Relaxed structures from a DFT study of Ga on Ge's site at the 90° Shockley partial in Ge (Fd-3m)

They can include metastable forms and reference structures, such as a clean host or a free molecule. Learned potentials proposed many of the starting structures, and made any amorphous part.

The defect in the dipole's cell (GaGe575, charge +1), relaxed in r2SCAN:
576
Lattice="19.6782 -19.7375 0.0104 21.9969 19.7375 -0.0297 0 0 16.0607" pbc="T T T"
Ge 20.497 -16.855 0.014
Ge 22.783 -16.02 0.013
Ge 15.725 -13.57 0.011
Ge 22.687 -13.559 0.009
Ge 18.044 -12.741 0.012
Ge 24.969 -12.696 0.006
Ge 11.006 -10.301 0.015
Ge 18.014 -10.27 0.008
Ge 24.941 -10.251 0.002
Ge 20.336 -9.452 0.006
Ge 20.371 -6.985 0.007
Ge 27.262 -6.996 -0.007
Ge 15.728 -6.161 0.001
Ge 22.695 -6.163 0.002
Ge 29.566 -6.196 0.015
Ge 8.615 -6.145 0.008
Ge 29.624 -3.756 0.025
Ge 15.832 -3.689 0.003
Ge 22.806 -3.698 0.004
Ge 3.832 -2.877 0.02
Ge 18.204 -2.88 0.001
Ge 25.138 -2.877 -0.006
Ge 18.523 -0.425 0.009
Ge 1.128 0.413 0.029
Ge 20.856 0.416 -0.011
Ge 35.509 2.802 0.003
Ge 7.672 2.92 -0.004
Ge 21.157 2.871 0
Ge 14.36 3.02 0.016
Ge 30.631 3.576 0.027
Ge 23.504 3.699 -0.002
Ge 37.811 3.697 -0.007
Ge 16.663 3.764 0.003
Ge 30.65 6.08 0.012
Ge 16.724 6.203 0.006
Ge 23.615 6.163 -0.002
Ge 32.996 6.93 -0.011
Ge 19.03 7.006 -0.002
Ge 25.957 6.971 0
Ge 25.987 9.443 -0.003
Ge 12.158 9.463 -0.015
Ge 19.05 9.457 0.001
Ge 14.46 10.258 0.021
Ge 21.355 10.281 -0.007
Ge 28.319 10.259 0.008
Ge 21.317 12.742 -0.01
Ge 28.292 12.739 -0.005
Ge 16.718 13.518 -0.017
Ge 23.624 13.563 -0.012
Ge 23.523 16.027 -0.013
Ge 18.891 16.835 -0.018
Ge 31.906 -2.943 0.124
Ge 3.493 -0.412 0.082
Ge 7.951 0.45 0.072
Ge 14.429 12.693 0.053
Ge 13.926 0.642 0.275
Ga 32.469 -0.622 0.691
Ge 11.604 0.649 1.304
Ge 34.758 -0.602 1.756
Ge 11.042 3.002 1.843
Ge 12.197 -6.085 1.943
Ge 12.234 -3.579 1.876
Ge 24.343 0.402 1.936
Ge 8.716 7.069 1.939
Ge 17.035 -16.857 2.019
Ge 19.333 -16.019 2.022
Ge 19.226 -13.558 2.016
Ge 26.121 -13.523 1.998
Ge 14.495 -12.8 2.016
Ge 21.53 -12.734 2.014
Ge 14.497 -10.302 2.009
Ge 21.496 -10.272 2.01
Ge 28.376 -10.244 1.981
Ge 16.834 -9.466 2.017
Ge 30.692 -9.489 2.002
Ge 9.839 -9.439 2.024
Ge 23.8 -9.439 2.011
Ge 30.684 -7.068 2.005
Ge 16.871 -6.984 2.021
Ge 23.831 -6.984 2.01
Ge 9.844 -6.929 2.012
Ge 19.215 -6.171 2.015
Ge 26.14 -6.167 2.001
Ge 5.035 -3.688 2.034
Ge 19.326 -3.7 2.021
Ge 26.241 -3.71 2.005
Ge 35.221 -2.989 2.015
Ge 21.674 -2.876 2.008
Ge 28.552 -2.904 2.032
Ge 7.358 -2.827 2.042
Ge 14.676 -2.817 1.988
Ge 21.971 -0.418 1.99
Ge 28.818 -0.436 1.973
Ge 17.491 0.421 2.039
Ge 39.364 0.414 1.984
Ge 4.262 2.889 2.014
Ge 17.721 2.881 2.015
Ge 24.665 2.859 1.993
Ge 34.155 3.516 2
Ge 27.059 3.641 1.986
Ge 20.042 3.703 2.009
Ge 6.509 3.769 1.98
Ge 13.273 3.898 1.997
Ge 34.154 6.041 1.992
Ge 27.133 6.125 1.996
Ge 20.15 6.163 2.006
Ge 13.3 6.305 2.01
Ge 29.494 6.919 2.035
Ge 15.611 7.034 2.013
Ge 22.47 6.992 2.004
Ge 29.508 9.424 2.013
Ge 15.612 9.464 2.024
Ge 22.504 9.457 2.004
Ge 17.906 10.282 2.007
Ge 24.825 10.278 2.001
Ge 17.862 12.73 2.003
Ge 24.798 12.747 2
Ge 20.154 13.556 1.999
Ge 27.119 13.579 2.002
Ge 20.047 16.011 1.99
Ge 22.332 16.846 1.991
Ge 22.013 19.311 1.999
Ge 32.972 -6.262 2.096
Ge 32.946 -3.834 2.127
Ge 15.177 -0.384 2.086
Ge 4.67 0.435 2.087
Ge 31.694 2.746 2.115
Ge 7.083 -0.355 2.196
Ge 31.117 0.332 2.43
Ge 11.741 -0.357 3.606
Ge 35.782 0.346 3.819
Ge 11.13 -2.766 3.91
Ge 38.182 -0.435 3.946
Ge 27.654 0.376 3.942
Ge 9.889 3.854 3.864
Ge 9.871 6.279 3.923
Ge 20.506 -16.85 4.03
Ge 22.789 -16.012 4.031
Ge 15.72 -13.585 4.018
Ge 22.685 -13.557 4.022
Ge 18.04 -12.752 4.021
Ge 24.975 -12.728 4.016
Ge 11.005 -10.306 4.026
Ge 18.015 -10.283 4.02
Ge 24.935 -10.28 4.014
Ge 20.336 -9.461 4.017
Ge 27.23 -9.463 3.996
Ge 13.331 -9.431 4.007
Ge 20.372 -6.996 4.018
Ge 27.233 -7.032 4.007
Ge 13.349 -6.926 3.985
Ge 29.544 -6.298 4.008
Ge 22.69 -6.167 4.015
Ge 8.684 -6.057 4.03
Ge 15.71 -6.132 4.026
Ge 29.57 -3.89 4.02
Ge 36.327 -3.774 4.036
Ge 22.8 -3.707 4.013
Ge 15.788 -3.649 4.035
Ge 8.671 -3.535 4.023
Ge 3.803 -2.887 4.03
Ge 18.181 -2.865 4.029
Ge 25.121 -2.886 4.006
Ge 3.474 -0.421 4.036
Ge 25.343 -0.426 3.99
Ge 1.147 0.422 4.01
Ge 20.873 0.414 4.032
Ge 28.166 2.809 4.036
Ge 35.483 2.815 3.978
Ge 14.295 2.909 3.981
Ge 21.169 2.871 4.013
Ge 7.621 3.019 4.014
Ge 16.608 3.71 4.017
Ge 23.517 3.695 4
Ge 37.803 3.683 3.988
Ge 16.702 6.166 4.019
Ge 23.627 6.166 4.006
Ge 32.995 6.921 4.008
Ge 19.012 6.983 4.011
Ge 25.971 6.978 3.999
Ge 12.161 7.072 4.015
Ge 19.04 9.438 4.01
Ge 12.152 9.492 4.02
Ge 26.006 9.459 4.003
Ge 14.467 10.246 4.039
Ge 21.344 10.269 4.011
Ge 28.343 10.294 4.011
Ge 21.308 12.73 4.007
Ge 28.34 12.791 4.004
Ge 16.72 13.522 4.025
Ge 23.613 13.553 4.004
Ge 23.503 16.013 3.999
Ge 18.898 16.845 3.998
Ge 18.501 -0.409 4.087
Ge 14.034 0.446 4.065
Ge 30.605 3.581 4.141
Ge 30.641 6.084 4.082
Ge 14.444 12.671 4.066
Ge 31.802 -2.99 4.165
Ge 8.049 0.63 4.299
Ge 31.222 -0.64 4.724
Ge 10.359 0.639 5.34
Ge 28.907 -0.642 5.757
Ge 34.897 -0.449 5.942
Ge 39.359 0.408 5.945
Ge 10.924 2.981 5.872
Ge 17.011 -16.864 6.031
Ge 19.316 -16.03 6.036
Ge 19.216 -13.567 6.033
Ge 26.12 -13.508 6.038
Ge 14.546 -12.745 6.026
Ge 21.522 -12.744 6.031
Ge 14.521 -10.265 6.013
Ge 21.486 -10.283 6.029
Ge 28.383 -10.254 6
Ge 23.79 -9.458 6.021
Ge 30.685 -9.458 6.035
Ge 9.837 -9.445 6.035
Ge 16.853 -9.449 6.024
Ge 16.886 -6.978 6.022
Ge 23.812 -7.008 6.024
Ge 30.678 -7.034 6.04
Ge 9.844 -6.939 6.033
Ge 19.226 -6.169 6.024
Ge 26.117 -6.204 6.015
Ge 12.191 -6.092 6.009
Ge 26.179 -3.767 6.02
Ge 5.018 -3.708 6.028
Ge 19.339 -3.704 6.025
Ge 12.221 -3.589 5.984
Ge 28.481 -3.022 6.004
Ge 21.685 -2.875 6.022
Ge 35.17 -2.922 6.023
Ge 7.321 -2.822 6.019
Ge 21.98 -0.42 6.036
Ge 24.311 0.422 6.016
Ge 4.267 2.901 6.028
Ge 17.707 2.873 6.027
Ge 24.636 2.876 6.021
Ge 13.234 3.743 5.998
Ge 20.039 3.695 6.017
Ge 27.008 3.685 6.017
Ge 34.311 3.66 6.02
Ge 6.521 3.793 6.043
Ge 34.224 6.137 6.012
Ge 13.268 6.189 6.007
Ge 20.147 6.16 6.019
Ge 27.112 6.156 6.02
Ge 8.731 7.049 5.957
Ge 15.577 6.988 6.028
Ge 22.472 6.981 6.014
Ge 15.595 9.431 6.042
Ge 22.504 9.447 6.015
Ge 29.497 9.455 6.03
Ge 17.899 10.245 6.02
Ge 24.826 10.264 6.013
Ge 17.87 12.69 6.016
Ge 24.793 12.734 6.009
Ge 20.152 13.553 6.013
Ge 27.111 13.562 6.01
Ge 20.055 16.015 6.007
Ge 22.341 16.849 6.008
Ge 22.041 19.32 5.986
Ge 32.979 -6.261 6.08
Ge 32.947 -3.836 6.128
Ge 14.632 -2.816 6.067
Ge 6.804 -0.383 6.129
Ge 4.501 0.432 6.068
Ge 17.32 0.427 6.096
Ge 31.985 2.798 6.13
Ge 29.464 6.968 6.052
Ge 14.894 -0.347 6.203
Ge 32.614 0.384 6.43
Ge 10.228 -0.389 7.62
Ge 10.854 -2.803 7.917
Ge 27.936 0.343 7.852
Ge 36.035 0.375 7.922
Ge 9.891 3.842 7.912
Ge 20.5 -16.854 8.045
Ge 22.785 -16.018 8.044
Ge 15.727 -13.567 8.041
Ge 22.69 -13.557 8.039
Ge 18.046 -12.739 8.042
Ge 24.971 -12.692 8.036
Ge 11.005 -10.299 8.045
Ge 18.015 -10.269 8.038
Ge 24.944 -10.247 8.032
Ge 13.341 -9.457 8.023
Ge 20.337 -9.451 8.036
Ge 27.247 -9.43 8.008
Ge 13.374 -6.967 8
Ge 20.37 -6.985 8.037
Ge 27.267 -6.988 8.023
Ge 15.727 -6.16 8.032
Ge 22.694 -6.163 8.032
Ge 29.576 -6.188 8.044
Ge 8.615 -6.144 8.038
Ge 36.318 -3.793 8.009
Ge 8.531 -3.667 8.028
Ge 15.832 -3.689 8.034
Ge 22.803 -3.698 8.035
Ge 18.203 -2.88 8.032
Ge 25.133 -2.877 8.024
Ge 18.52 -0.425 8.041
Ge 25.514 -0.429 7.959
Ge 38.341 -0.435 7.984
Ge 20.852 0.416 8.022
Ge 28.207 2.812 7.984
Ge 35.516 2.815 8.032
Ge 7.672 2.92 8.026
Ge 21.154 2.871 8.031
Ge 14.36 3.019 8.046
Ge 23.5 3.7 8.029
Ge 37.82 3.702 8.024
Ge 16.663 3.763 8.033
Ge 30.647 6.088 8.041
Ge 16.725 6.201 8.035
Ge 23.613 6.165 8.029
Ge 9.864 6.265 7.966
Ge 32.995 6.932 8.018
Ge 12.165 7.038 8.009
Ge 19.031 7.004 8.028
Ge 25.954 6.973 8.03
Ge 25.986 9.445 8.027
Ge 12.158 9.461 8.015
Ge 19.051 9.455 8.031
Ge 14.461 10.256 8.049
Ge 21.356 10.279 8.023
Ge 28.317 10.264 8.038
Ge 21.318 12.74 8.021
Ge 28.291 12.742 8.025
Ge 16.722 13.507 8.013
Ge 23.625 13.562 8.019
Ge 23.524 16.025 8.017
Ge 18.895 16.832 8.013
Ge 29.609 -3.741 8.052
Ge 3.833 -2.878 8.051
Ge 3.496 -0.412 8.113
Ge 1.134 0.415 8.062
Ge 7.951 0.45 8.102
Ge 30.621 3.584 8.063
Ge 14.431 12.691 8.08
Ge 31.922 -2.981 8.175
Ge 13.926 0.641 8.305
Ge 32.486 -0.637 8.711
Ge 11.604 0.649 9.335
Ge 34.796 -0.631 9.76
Ge 12.233 -3.579 9.906
Ge 11.042 3.002 9.873
Ge 19.227 -13.557 10.047
Ge 26.122 -13.523 10.029
Ge 14.498 -12.798 10.047
Ge 21.531 -12.733 10.044
Ge 14.497 -10.3 10.039
Ge 21.497 -10.272 10.041
Ge 28.376 -10.245 10.012
Ge 16.834 -9.465 10.048
Ge 30.691 -9.491 10.031
Ge 23.801 -9.439 10.041
Ge 30.681 -7.07 10.037
Ge 23.831 -6.984 10.04
Ge 9.844 -6.928 10.042
Ge 19.214 -6.171 10.046
Ge 26.141 -6.167 10.032
Ge 12.197 -6.084 9.973
Ge 26.235 -3.711 10.035
Ge 35.221 -3.022 10.04
Ge 21.673 -2.875 10.039
Ge 14.676 -2.817 10.019
Ge 21.966 -0.418 10.022
Ge 28.803 -0.447 9.985
Ge 24.337 0.405 9.969
Ge 39.368 0.416 10.015
Ge 4.263 2.889 10.045
Ge 17.72 2.881 10.046
Ge 24.66 2.861 10.024
Ge 34.167 3.526 10.03
Ge 27.054 3.644 10.018
Ge 20.041 3.703 10.041
Ge 6.51 3.77 10.011
Ge 13.273 3.897 10.027
Ge 34.154 6.049 10.022
Ge 27.13 6.128 10.026
Ge 20.15 6.163 10.038
Ge 13.3 6.304 10.04
Ge 15.612 7.032 10.042
Ge 22.469 6.992 10.035
Ge 8.716 7.069 9.969
Ge 29.507 9.429 10.041
Ge 22.504 9.457 10.035
Ge 17.907 10.279 10.038
Ge 24.825 10.278 10.032
Ge 17.865 12.727 10.036
Ge 24.799 12.747 10.031
Ge 20.156 13.554 10.029
Ge 27.119 13.58 10.033
Ge 20.048 16.009 10.022
Ge 22.332 16.845 10.022
Ge 22.017 19.311 10.029
Ge 17.038 -16.855 10.051
Ge 19.335 -16.018 10.053
Ge 9.838 -9.438 10.054
Ge 16.871 -6.984 10.051
Ge 32.972 -6.278 10.126
Ge 5.035 -3.688 10.065
Ge 19.325 -3.7 10.052
Ge 28.548 -2.91 10.07
Ge 7.359 -2.827 10.073
Ge 15.176 -0.384 10.117
Ge 4.673 0.435 10.118
Ge 17.49 0.422 10.072
Ge 31.705 2.761 10.138
Ge 29.49 6.926 10.063
Ge 15.613 9.461 10.052
Ge 32.95 -3.853 10.187
Ge 7.085 -0.356 10.227
Ge 31.097 0.349 10.441
Ge 11.741 -0.357 11.637
Ge 11.13 -2.766 11.941
Ge 35.762 0.346 11.866
Ge 9.889 3.854 11.894
Ge 15.719 -13.585 12.05
Ge 24.975 -12.728 12.046
Ge 24.935 -10.28 12.044
Ge 20.336 -9.461 12.048
Ge 27.23 -9.463 12.027
Ge 13.331 -9.431 12.038
Ge 20.372 -6.995 12.048
Ge 27.233 -7.033 12.038
Ge 13.349 -6.926 12.016
Ge 29.544 -6.3 12.041
Ge 22.691 -6.166 12.045
Ge 22.801 -3.705 12.043
Ge 25.123 -2.884 12.038
Ge 25.353 -0.424 12.015
Ge 38.174 -0.437 11.964
Ge 1.15 0.423 12.04
Ge 27.669 0.377 11.972
Ge 35.48 2.818 12.012
Ge 14.295 2.909 12.012
Ge 21.168 2.872 12.045
Ge 7.621 3.018 12.045
Ge 16.607 3.71 12.048
Ge 23.517 3.696 12.033
Ge 37.801 3.682 12.018
Ge 23.626 6.166 12.037
Ge 9.871 6.279 11.953
Ge 32.995 6.921 12.041
Ge 19.011 6.983 12.043
Ge 25.97 6.978 12.032
Ge 12.161 7.072 12.045
Ge 19.04 9.438 12.042
Ge 12.152 9.492 12.05
Ge 26.005 9.46 12.034
Ge 21.344 10.269 12.042
Ge 28.343 10.294 12.043
Ge 21.308 12.73 12.039
Ge 28.34 12.791 12.035
Ge 23.613 13.552 12.035
Ge 23.503 16.013 12.029
Ge 18.897 16.845 12.028
Ge 20.507 -16.85 12.061
Ge 22.789 -16.012 12.061
Ge 22.685 -13.557 12.053
Ge 18.04 -12.752 12.052
Ge 11.004 -10.306 12.057
Ge 18.015 -10.283 12.05
Ge 8.684 -6.058 12.061
Ge 15.71 -6.132 12.056
Ge 29.572 -3.892 12.057
Ge 36.324 -3.768 12.08
Ge 15.787 -3.649 12.065
Ge 8.671 -3.535 12.054
Ge 3.804 -2.887 12.061
Ge 18.18 -2.865 12.06
Ge 3.476 -0.422 12.066
Ge 18.501 -0.409 12.119
Ge 14.033 0.446 12.096
Ge 20.872 0.414 12.065
Ge 28.166 2.813 12.064
Ge 30.639 6.086 12.103
Ge 16.701 6.167 12.05
Ge 14.469 10.241 12.066
Ge 14.447 12.663 12.098
Ge 16.719 13.524 12.054
Ge 31.805 -3.001 12.212
Ge 30.606 3.586 12.169
Ge 8.048 0.63 12.329
Ge 31.257 -0.639 12.742
Ge 10.359 0.639 13.371
Ge 28.93 -0.647 13.779
Ge 10.924 2.981 13.902
Ge 14.522 -10.265 14.044
Ge 28.381 -10.256 14.03
Ge 26.118 -6.203 14.046
Ge 12.191 -6.093 14.039
Ge 26.184 -3.764 14.049
Ge 12.22 -3.589 14.015
Ge 28.488 -3.025 14.045
Ge 7.321 -2.822 14.05
Ge 34.866 -0.439 13.983
Ge 24.323 0.42 14.047
Ge 39.352 0.407 13.97
Ge 13.234 3.743 14.029
Ge 20.039 3.695 14.049
Ge 34.225 6.135 14.044
Ge 13.268 6.19 14.038
Ge 8.731 7.047 13.987
Ge 22.472 6.981 14.046
Ge 22.503 9.448 14.046
Ge 17.898 10.249 14.05
Ge 24.826 10.264 14.044
Ge 17.867 12.695 14.048
Ge 24.793 12.734 14.04
Ge 20.15 13.555 14.043
Ge 27.112 13.561 14.041
Ge 20.053 16.017 14.04
Ge 22.341 16.85 14.038
Ge 22.037 19.32 14.01
Ge 17.008 -16.865 14.062
Ge 19.314 -16.032 14.065
Ge 19.215 -13.568 14.063
Ge 26.119 -13.509 14.069
Ge 14.545 -12.745 14.057
Ge 21.521 -12.745 14.061
Ge 21.485 -10.284 14.059
Ge 23.79 -9.458 14.051
Ge 30.684 -9.46 14.065
Ge 9.837 -9.447 14.067
Ge 16.853 -9.449 14.055
Ge 16.887 -6.977 14.053
Ge 23.812 -7.007 14.054
Ge 30.677 -7.037 14.073
Ge 9.844 -6.941 14.064
Ge 32.98 -6.271 14.108
Ge 19.227 -6.168 14.054
Ge 5.018 -3.709 14.058
Ge 19.341 -3.704 14.055
Ge 21.687 -2.875 14.053
Ge 35.155 -2.913 14.059
Ge 14.631 -2.816 14.098
Ge 21.988 -0.42 14.065
Ge 4.501 0.431 14.098
Ge 17.319 0.428 14.127
Ge 31.981 2.788 14.138
Ge 4.267 2.901 14.059
Ge 17.707 2.874 14.058
Ge 24.64 2.875 14.051
Ge 27.012 3.682 14.051
Ge 34.303 3.658 14.055
Ge 6.52 3.792 14.073
Ge 20.147 6.16 14.05
Ge 27.114 6.154 14.05
Ge 15.576 6.989 14.059
Ge 29.467 6.961 14.083
Ge 15.595 9.432 14.074
Ge 29.498 9.45 14.059
Ge 32.94 -3.854 14.178
Ge 6.803 -0.383 14.16
Ge 14.894 -0.347 14.234
Ge 32.587 0.388 14.488
Ge 10.228 -0.389 15.651
Ge 10.854 -2.803 15.947
Ge 27.96 0.339 15.886
Ge 9.891 3.842 15.943
Ge 27.243 -9.436 16.038
Ge 13.375 -6.968 16.03
Ge 36.309 -3.781 16.046
Ge 25.532 -0.431 15.989
Ge 38.335 -0.432 16.009
Ge 36.028 0.36 15.971
Ge 28.217 2.809 16.014
Ge 9.864 6.266 15.997
Ge 12.165 7.039 16.04
Ge 13.341 -9.457 16.054
Ge 8.53 -3.667 16.059
